Relaxed structures: Ag2SiTe3

A uniaxial stress strained Ag2SiTe3 along [100]. Positive strain is tensile. Indices refer to the conventional cell of the ordered crystal (Imm2). The atoms and the rest of the lattice relaxed, so that the only stress is the imposed one.

Ag2SiTe3 (Imm2), relaxed in PBEsol (VASP):
{"group": "Imm2", "cell": {"a": 4.36, "b": 12.949, "c": 6.265}, "sites": [["Ag", "4d", 0, 0.3376, 0.9981], ["Si", "2a", 0, 0, 0.9732], ["Te", "2b", 0, 0.5, 0.7156], ["Te", "4d", 0, 0.1623, 0.7548]]}

Ag2SiTe3 (Imm2), relaxed in SCAN+rVV10 (VASP):
{"group": "Imm2", "cell": {"a": 4.338, "b": 12.932, "c": 6.303}, "sites": [["Ag", "4d", 0, 0.339, 0.9985], ["Si", "2a", 0, 0, 0.9712], ["Te", "2b", 0, 0.5, 0.7133], ["Te", "4d", 0, 0.1623, 0.7565]]}

Ag2SiTe3 (Imm2), -1.5% uniaxial strain along [100], relaxed in r2SCAN (VASP):
{"group": "Imm2", "cell": {"a": 4.301, "b": 13.084, "c": 6.466}, "sites": [["Ag", "4d", 0, 0.1619, 0.9947], ["Si", "2b", 0, 0.5, 0.9703], ["Te", "2a", 0, 0, 0.7125], ["Te", "4d", 0, 0.3398, 0.7612]]}

Ag2SiTe3 (Imm2), -1.5% uniaxial strain along [100], relaxed in PBEsol (VASP):
{"group": "Imm2", "cell": {"a": 4.294, "b": 12.955, "c": 6.331}, "sites": [["Ag", "4d", 0, 0.1624, 0.9956], ["Si", "2b", 0, 0.5, 0.9729], ["Te", "2a", 0, 0, 0.7168], ["Te", "4d", 0, 0.3378, 0.7569]]}

Ag2SiTe3 (Imm2), -0.75% uniaxial strain along [100], relaxed in r2SCAN (VASP):
{"group": "Imm2", "cell": {"a": 4.334, "b": 13.081, "c": 6.434}, "sites": [["Ag", "4d", 0, 0.1619, 0.004], ["Si", "2b", 0, 0.5, 0.0296], ["Te", "2a", 0, 0, 0.2881], ["Te", "4d", 0, 0.3397, 0.2398]]}

Ag2SiTe3 (Imm2), -0.75% uniaxial strain along [100], relaxed in PBEsol (VASP):
{"group": "Imm2", "cell": {"a": 4.327, "b": 12.952, "c": 6.299}, "sites": [["Ag", "4d", 0, 0.3376, 0.9969], ["Si", "2a", 0, 0, 0.973], ["Te", "2b", 0, 0.5, 0.7162], ["Te", "4d", 0, 0.1623, 0.7559]]}

Ag2SiTe3 (Imm2), -0.75% uniaxial strain along [100], relaxed in SCAN+rVV10 (VASP):
{"group": "Cm", "cell": {"a": 7.658, "b": 12.932, "c": 4.305, "beta": 124.15}, "sites": [["Ag", "4b", 0.4973, 0.1608, 0.9978], ["Si", "2a", 0.471, 0.5, 0.9705], ["Te", "2a", 0.2139, 0, 0.7132], ["Te", "4b", 0.2576, 0.3378, 0.7576]]}

Ag2SiTe3 (Imm2), +0.75% uniaxial strain along [100], relaxed in r2SCAN (VASP):
{"group": "Imm2", "cell": {"a": 4.399, "b": 13.077, "c": 6.368}, "sites": [["Ag", "4d", 0, 0.1619, 0.9985], ["Si", "2b", 0, 0.5, 0.9706], ["Te", "2a", 0, 0, 0.7108], ["Te", "4d", 0, 0.3395, 0.7581]]}

Ag2SiTe3 (Imm2), +0.75% uniaxial strain along [100], relaxed in PBEsol (VASP):
{"group": "Imm2", "cell": {"a": 4.392, "b": 12.947, "c": 6.232}, "sites": [["Ag", "4d", 0, 0.3376, 0.9993], ["Si", "2a", 0, 0, 0.9734], ["Te", "2b", 0, 0.5, 0.7151], ["Te", "4d", 0, 0.1624, 0.7538]]}

Ag2SiTe3 (Imm2), +0.75% uniaxial strain along [100], relaxed in SCAN+rVV10 (VASP):
{"group": "Cm", "cell": {"a": 7.643, "b": 12.925, "c": 4.37, "beta": 124.87}, "sites": [["Ag", "4b", 0.4999, 0.1608, 0.0003], ["Si", "2a", 0.0289, 0, 0.0284], ["Te", "2a", 0.2876, 0.5, 0.2867], ["Te", "4b", 0.2446, 0.1624, 0.2448]]}

Ag2SiTe3 (Imm2), +1.5% uniaxial strain along [100], relaxed in r2SCAN (VASP):
{"group": "Imm2", "cell": {"a": 4.432, "b": 13.076, "c": 6.335}, "sites": [["Ag", "4d", 0, 0.3381, 0.9997], ["Si", "2a", 0, 0, 0.9708], ["Te", "2b", 0, 0.5, 0.7102], ["Te", "4d", 0, 0.1605, 0.7571]]}

Ag2SiTe3 (Imm2), +1.5% uniaxial strain along [100], relaxed in PBEsol (VASP):
{"group": "Imm2", "cell": {"a": 4.425, "b": 12.945, "c": 6.198}, "sites": [["Ag", "4d", 0, 0.1625, 0.0005], ["Si", "2b", 0, 0.5, 0.9736], ["Te", "2a", 0, 0, 0.7145], ["Te", "4d", 0, 0.3376, 0.7527]]}

Ag2SiTe3 (Imm2), +1.5% uniaxial strain along [100], relaxed in SCAN+rVV10 (VASP):
{"group": "Cm", "cell": {"a": 7.625, "b": 12.949, "c": 4.403, "beta": 125.25}, "sites": [["Ag", "4b", 0.0001, 0.3389, 0.9998], ["Si", "2a", 0.0278, 0, 0.0278], ["Te", "2a", 0.2869, 0.5, 0.2874], ["Te", "4b", 0.2453, 0.1621, 0.2453]]}

Ag2SiTe3 (Imm2), +1.5% uniaxial strain along [100], other dimensions held, relaxed in r2SCAN (VASP):
{"group": "Imm2", "cell": {"a": 4.432, "b": 13.078, "c": 6.4}, "sites": [["Ag", "4d", 0, 0.3382, 0], ["Si", "2a", 0, 0, 0.0298], ["Te", "2b", 0, 0.5, 0.2908], ["Te", "4d", 0, 0.1605, 0.2424]]}

Ag2SiTe3 (Imm2), +1.5% uniaxial strain along [100], other dimensions held, relaxed in PBEsol (VASP):
{"group": "Imm2", "cell": {"a": 4.425, "b": 12.95, "c": 6.265}, "sites": [["Ag", "4d", 0, 0.3376, 0.0006], ["Si", "2a", 0, 0, 0.9732], ["Te", "2b", 0, 0.5, 0.714], ["Te", "4d", 0, 0.1624, 0.7532]]}

Ag2SiTe3 (Imm2), +1.5% uniaxial strain along [100], other dimensions held, relaxed in SCAN+rVV10 (VASP):
{"group": "Imm2", "cell": {"a": 4.403, "b": 12.927, "c": 6.306}, "sites": [["Ag", "4d", 0, 0.3394, 0.0012], ["Si", "2a", 0, 0, 0.9711], ["Te", "2b", 0, 0.5, 0.7112], ["Te", "4d", 0, 0.1623, 0.7549]]}
